Relaxed structures: amorphous Fe55B31Cu7Zr7

A learned potential made each cell by melting and quenching, and DFT then relaxed it at 0 K.

A cell of the glass, with its volume free (31 B, 7 Cu, 55 Fe and 7 Zr atoms), relaxed in r2SCAN:
100
Lattice="10.1615 0 0 0 10.1615 0 0 0 10.1615" pbc="T T T"
Fe 6.433 1.415 0.018
B 8.102 8.048 0.242
Fe 6.223 9.03 0.242
Fe 3.106 6.337 0.378
Fe 9.022 2.037 0.455
B 3.892 1.998 0.685
Fe 9.444 6.248 0.697
Cu 7.901 4.235 1.002
Fe 1.36 7.766 1.149
Fe 2.688 3.975 1.203
B 1.255 5.621 1.166
Fe 5.322 7.063 1.192
Fe 8.215 9.92 1.222
B 9.471 8.288 1.379
Fe 3.131 0.158 1.456
Fe 1.292 2.003 1.507
Fe 5.445 3.275 1.64
B 6.192 5.266 1.593
B 4.727 9.047 1.696
B 4.38 5.272 1.837
B 9.706 0.92 1.969
Fe 7.696 6.992 2.161
Cu 5.669 0.652 2.373
Fe 3.438 7.682 2.424
Cu 7.77 1.968 2.603
Zr 10.03 4.242 2.563
Fe 3.653 2.121 2.722
Fe 0.888 9.554 2.656
Fe 2.318 5.672 2.966
B 3.847 4.133 3.061
Fe 9.98 7.167 3.097
B 2.068 0.995 3.19
Fe 6.11 8.526 3.202
B 2.139 3.414 3.286
Cu 7.219 4.273 3.386
B 1.748 7.614 3.592
Fe 0.125 1.85 3.677
Zr 8.622 9.537 3.851
Zr 5.166 6.129 3.978
B 8.728 5.88 4.067
B 7.543 7.187 4.255
Zr 3.504 9.5 4.27
Fe 5.51 2.368 4.356
B 1.156 0.346 4.552
B 1.119 3.637 4.675
Fe 0.665 5.821 4.89
Fe 6.141 0.066 5.018
Fe 2.459 2.005 5.023
Fe 9.255 3.923 5.001
Fe 8.104 1.704 5.149
Fe 3.177 4.334 5.067
Fe 0.928 8.563 5.193
B 7.241 3.455 5.348
Fe 2.682 6.8 5.433
Fe 7.514 5.569 5.661
Fe 8.997 7.495 5.788
Fe 5.522 4.207 5.859
Fe 6.414 7.851 5.911
B 1.849 0.21 6.138
Fe 0.25 1.757 6.065
B 4.089 2.758 6.151
B 4.822 9.162 6.28
B 9.455 5.484 6.442
Fe 3.838 0.707 6.535
B 4.475 5.853 6.471
B 4.347 7.549 6.504
Cu 7.96 9.722 6.578
B 8.68 1.379 7.222
Zr 6.161 1.872 7.223
Fe 8.425 3.558 7.161
Zr 1.256 4.171 7.154
Fe 0.738 7.114 7.186
Cu 0.15 9.674 7.336
Fe 2.874 8.85 7.387
B 2.026 1.288 7.586
Cu 6.383 5.472 7.726
B 3.677 2.207 7.796
Fe 4.091 4.165 7.781
Fe 3.033 6.409 7.945
Fe 5.699 9.417 8.079
Fe 7.619 7.823 8.185
Fe 8.936 5.589 8.426
Fe 0.106 1.981 8.467
B 8.108 2.105 8.71
Fe 5.118 7.204 8.706
Fe 8.323 0 9.022
Fe 4.001 0.63 9.129
B 1.869 7.858 9.09
Fe 6.725 3.61 9.201
B 8.902 3.593 9.22
B 2.644 4.694 9.23
Fe 9.805 8.04 9.232
Fe 2.446 2.594 9.315
Fe 1.036 6.04 9.339
B 4.721 2.657 9.361
Fe 4.84 4.902 9.922
Zr 1.034 10.155 9.936
Fe 7.092 6.272 9.959
Fe 3.652 8.605 9.955
Fe 0.501 3.956 10.113

A cell of the glass, with its volume free (31 B, 7 Cu, 55 Fe and 7 Zr atoms), relaxed in r2SCAN:
100
Lattice="10.1401 0 0 0 10.1401 0 0 0 10.1401" pbc="T T T"
Fe 5.126 3.974 0.143
B 7.831 9.27 0.356
Zr 5.941 1.32 0.539
Fe 5.812 8.447 0.458
B 9.094 2.977 0.603
Fe 8.863 5.24 0.573
Fe 3.062 5.288 0.557
Zr 0.8 7.072 0.796
Fe 0.752 1.587 0.925
Fe 0.866 4.091 0.977
B 2.845 1.02 1.065
B 4.455 6.804 1.256
Cu 9.712 9.574 1.285
Fe 7.241 3.624 1.542
B 3.947 8.537 1.477
Fe 2.982 3.039 1.642
Fe 6.468 5.964 1.581
Cu 8.352 7.619 1.673
Fe 2.067 9.404 1.843
Fe 8.655 1.635 2.059
B 9.31 3.814 2.122
Fe 7.217 9.827 2.294
B 2.059 4.984 2.418
Cu 5.182 2.895 2.476
B 2.124 1.354 2.673
Fe 4.248 5.195 2.714
B 8.177 5.184 2.676
Fe 2.815 7.195 2.673
Fe 5.604 7.878 2.694
B 6.839 1.763 2.962
Zr 4.376 0.16 3.208
Fe 0.923 3.078 3.213
Fe 0.082 5.602 3.165
Fe 0.213 8.162 3.321
Fe 0.192 0.554 3.447
B 8.538 9.104 3.541
Fe 6.376 4.597 3.684
Fe 8.484 3.161 3.826
Fe 7.708 7.029 3.85
B 2.234 8.985 3.907
Fe 3.413 2.8 4.015
Fe 2.475 4.93 4.43
B 8.297 5.067 4.497
Fe 8.049 0.905 4.612
Cu 5.806 2.23 4.754
Fe 6.7 9.07 4.766
B 10.065 2.263 4.937
Zr 4.661 7.022 4.876
Fe 2.095 1.11 4.98
B 1.045 9.469 5.037
B 1.632 3.175 5.252
B 6.807 5.658 5.34
Fe 0.022 4.415 5.372
Zr 1.368 7.117 5.413
Fe 9.235 8.922 5.434
B 10.132 0.66 5.607
B 4.171 1.109 5.584
Cu 4.909 4.44 5.686
B 6.905 7.321 5.721
Fe 3.3 9.238 5.798
Fe 8.704 6.33 5.984
Fe 6.118 0.495 6.469
Cu 3.283 2.817 6.486
Zr 7.736 3.339 6.478
Fe 0.783 2.19 6.919
Fe 1.942 4.826 6.927
B 9.828 7.799 7.13
Cu 8.717 0.635 7.216
Fe 1.04 9.674 7.165
B 0.088 5.976 7.261
Fe 6.195 6.14 7.266
Fe 3.548 6.863 7.255
Fe 7.789 8.173 7.28
B 10.015 4.168 7.366
Fe 3.553 0.613 7.557
Fe 5.328 2.56 7.855
Fe 5.133 8.5 7.871
B 2.91 8.82 8.031
Fe 4.127 4.593 8.073
Fe 8.385 5.254 8.228
Fe 1.384 7.402 8.239
B 6.996 1.431 8.337
B 6.197 4.438 8.408
B 5.334 0.512 8.451
B 0.319 0.995 8.693
Fe 7.01 9.646 8.744
B 2.644 5.837 8.802
B 9.538 6.875 8.773
Fe 9.46 8.966 8.943
Fe 9.913 2.974 8.962
Fe 0.732 5.156 9.027
Zr 2.552 2.627 9.194
Fe 7.481 3.163 9.345
Fe 5.188 6.308 9.425
Fe 7.593 7.216 9.531
Fe 1.596 9.741 9.615
Fe 8.627 1.024 9.78
Fe 3.256 7.67 9.848
B 6.936 5.133 9.861
Fe 3.913 9.95 9.921

A cell of the glass, with its volume free (31 B, 7 Cu, 55 Fe and 7 Zr atoms), relaxed in r2SCAN:
100
Lattice="10.1577 0 0 0 10.1577 0 0 0 10.1577" pbc="T T T"
Fe 4.992 3.601 0.238
B 5.258 7.23 0.302
Fe 7.131 7.982 0.433
Cu 8.267 1.607 0.539
B 4.685 5.631 0.508
B 9.594 7.757 0.759
Fe 3.398 8.345 0.909
B 4.963 1.595 1.045
Fe 0.034 2.968 1.044
Fe 2.724 2.989 1.025
Fe 6.763 5.511 1.041
B 1.481 1.255 1.052
Fe 1.234 6.862 1.266
Fe 8.766 9.529 1.36
B 5.487 8.549 1.541
Fe 9.529 5.361 1.551
Fe 2.962 5.516 1.635
Fe 1.101 9.31 1.608
Fe 6.52 0.179 1.654
B 8.325 3.743 1.696
B 8.247 6.881 1.674
B 10.04 0.95 1.797
Fe 6.516 2.808 1.803
Fe 3.316 0.491 1.952
B 1.257 4.317 2.035
B 4.211 2.498 2.528
Fe 4.814 4.491 2.551
Fe 5.064 6.831 2.607
B 5.242 1.136 2.866
Cu 8.496 1.908 2.889
Fe 1.289 2.106 2.966
Fe 7.249 8.233 2.97
Fe 9.629 7.52 3.063
Fe 2.587 7.811 3.196
Fe 4.724 9.221 3.382
Cu 9.847 3.949 3.611
Zr 7.425 5.164 3.559
Fe 1.24 5.809 3.606
Fe 9.532 9.896 3.601
B 3.428 5.919 3.684
Fe 2.754 3.797 3.8
Fe 1.74 0.046 3.943
Fe 5.802 2.851 3.996
Fe 3.879 1.348 4.473
B 4.329 7.318 4.602
B 8.036 2.772 4.678
Zr 6.836 0.556 4.887
Fe 9.961 1.809 4.86
B 1.862 2.016 4.991
Cu 0.786 8.018 5.039
Fe 6.429 7.231 5.052
Fe 9.375 6.165 5.332
Cu 8.507 8.536 5.303
Fe 3.149 8.974 5.262
Zr 4.851 4.945 5.437
B 5.135 8.795 5.411
B 8.719 4.138 5.496
Fe 2.483 6.5 5.628
B 2.39 0.613 5.933
B 5.266 2.314 5.971
B 7.337 5.565 6.031
Fe 6.9 3.581 6.123
Fe 0.212 10.035 6.116
Zr 0.946 4.065 6.204
Fe 3.231 2.719 6.326
B 6.405 8.763 6.526
Fe 8.656 2.03 6.717
Fe 4.358 7.483 6.961
B 6.538 1.795 7.141
Fe 7.799 7.252 7.244
Zr 4.503 0.315 7.271
Fe 2.168 8.704 7.334
Fe 1.291 1.486 7.515
Fe 8.715 4.797 7.536
Cu 0.344 6.862 7.451
Cu 3.261 5.074 7.57
Fe 7.442 10.14 7.695
B 9.466 0.554 7.895
Fe 5.071 3.094 7.914
B 7.347 3.153 8.063
B 0.635 9.66 8.22
Zr 6.025 5.521 8.491
Fe 6.022 8.348 8.592
Fe 9.586 2.662 8.705
Fe 2.913 2.91 8.702
B 3.614 8.732 8.837
Fe 8.981 8.794 8.936
Fe 6.398 1.654 9.306
Fe 3.337 6.776 9.305
Fe 2.533 0.324 9.548
B 4.299 1.697 9.518
Zr 1.002 4.846 9.501
Fe 8.776 6.354 9.507
Fe 1.249 8.198 9.516
B 1.299 2.24 9.672
B 3.51 4.733 9.655
B 7.294 9.914 9.807
Fe 0.096 0.571 9.86
Fe 8.008 3.986 9.867
Fe 4.998 9.908 10.048

A cell of the glass, with its volume free (31 B, 7 Cu, 55 Fe and 7 Zr atoms), relaxed in r2SCAN:
100
Lattice="10.1748 0 0 0 10.1748 0 0 0 10.1748" pbc="T T T"
Fe 4.911 0.171 0.179
Fe 7.325 4.94 0.167
Cu 4.572 5.759 0.225
B 4.391 3.391 0.38
Fe 2.533 2.274 0.504
Fe 8.894 2.828 0.52
Fe 1.554 6.131 0.479
Fe 9.188 6.793 0.689
Zr 6.431 7.916 0.745
Fe 6.436 2.405 0.798
Cu 0.863 9.694 0.776
B 9.147 0.356 0.877
Fe 0.849 4.031 1.212
B 9.093 4.84 1.266
Cu 0.492 1.689 1.721
Fe 2.963 0.16 1.802
B 3.222 6.558 1.825
Fe 3.342 4.333 1.854
Fe 5.808 4.272 2.01
Fe 8.529 8.829 2.14
Fe 4.425 2.111 2.205
Fe 8.057 1.173 2.338
B 1.863 5.592 2.335
Fe 5.863 0.137 2.598
Fe 7.655 6.031 2.572
Fe 8.222 3.647 2.749
Zr 1.191 7.872 2.66
Fe 4.14 8.441 2.764
B 6.431 2.477 3.011
Fe 10.166 5.382 2.983
Fe 4.962 6.149 3.062
B 0.426 3.245 3.172
Cu 0.012 0.105 3.286
B 1.805 4.213 3.392
B 9.473 2.04 3.587
Fe 2.265 2.056 3.562
B 3.906 0.566 3.652
Fe 6.609 7.901 3.717
B 9.015 7.142 3.789
Fe 2.727 6.058 4.107
Fe 3.854 3.79 4.15
B 8.731 5.407 4.368
Cu 7.836 9.813 4.44
Fe 2.249 9.793 4.472
Fe 5.234 1.866 4.678
Fe 7.706 2.028 4.696
B 3.372 8.058 4.741
Zr 6.462 4.534 4.935
Fe 9.612 3.556 4.952
Fe 9.943 8.64 4.968
Fe 4.926 9.56 5.043
B 1.754 7.786 5.118
Fe 0.521 1.428 5.305
Fe 0.246 6.326 5.364
B 4.072 5.315 5.501
Fe 5.053 7.149 5.499
Cu 1.839 3.969 5.708
Fe 7.851 6.773 5.682
B 6.455 0.59 5.823
B 8.8 4.918 6.115
B 1.021 9.84 6.369
Zr 3.144 1.277 6.452
B 8.238 3.209 6.494
Fe 6.823 8.705 6.465
Fe 2.454 6.308 6.554
Fe 4.333 3.67 6.703
B 1.052 8.051 6.683
Fe 6.294 2.41 6.868
Fe 3.134 8.694 6.89
Zr 8.668 0.605 7.05
B 0.493 5.002 7.058
B 6.376 6.683 7.136
Fe 9.198 8.16 7.139
B 9.165 6.021 7.369
B 0.937 0.969 7.535
Fe 0.107 2.983 7.502
Fe 7.343 4.854 7.58
Fe 4.527 5.889 7.573
Fe 5.933 0.232 7.844
Fe 5.349 8.101 8.334
Cu 0.752 6.716 8.37
Fe 0.849 9.174 8.385
B 4.125 9.873 8.403
B 7.356 9.041 8.541
B 1.772 2.133 8.557
Fe 7.919 2.768 8.644
Fe 7.876 6.993 8.68
Zr 2.461 4.458 8.789
Fe 4.116 2.047 8.852
B 6.083 6.043 8.904
B 6.136 1.864 8.969
Fe 5.552 3.934 8.959
Fe 2.443 0.348 9.215
Fe 9.612 4.801 9.239
Fe 10.073 1.149 9.371
B 0.652 3.012 9.617
Fe 9.052 8.898 9.707
Fe 7.418 0.486 9.929
Zr 3.118 8.079 9.939
B 0.648 7.856 10.114
